Relaxed crystal structures

Mg3ZnO4 (Pm-3m), relaxed in HSE06:
{"group": "Pm-3m", "cell": {"a": 4.223}, "sites": [["Mg", "3c", 0, 0.5, 0.5], ["Zn", "1a", 0, 0, 0], ["O", "1b", 0.5, 0.5, 0.5], ["O", "3d", 0.5, 0, 0]]}

BaSr3O4 (Pm-3m), relaxed in HSE06:
{"group": "Pm-3m", "cell": {"a": 5.263}, "sites": [["Ba", "1a", 0, 0, 0], ["Sr", "3c", 0, 0.5, 0.5], ["O", "1b", 0.5, 0.5, 0.5], ["O", "3d", 0.5, 0, 0]]}

SrCa3O4 (Pm-3m), relaxed in HSE06:
{"group": "Pm-3m", "cell": {"a": 4.901}, "sites": [["Sr", "1a", 0, 0, 0], ["Ca", "3c", 0, 0.5, 0.5], ["O", "1b", 0.5, 0.5, 0.5], ["O", "3d", 0.5, 0, 0]]}

Ba3SrO4 (Pm-3m), relaxed in HSE06:
{"group": "Pm-3m", "cell": {"a": 5.451}, "sites": [["Ba", "3c", 0, 0.5, 0.5], ["Sr", "1a", 0, 0, 0], ["O", "1b", 0.5, 0.5, 0.5], ["O", "3d", 0.5, 0, 0]]}

CuMg3O4 (Pm-3m), relaxed in HSE06:
{"group": "Pm-3m", "cell": {"a": 4.21}, "sites": [["Cu", "1a", 0, 0, 0], ["Mg", "3c", 0, 0.5, 0.5], ["O", "1b", 0.5, 0.5, 0.5], ["O", "3d", 0.5, 0, 0]]}
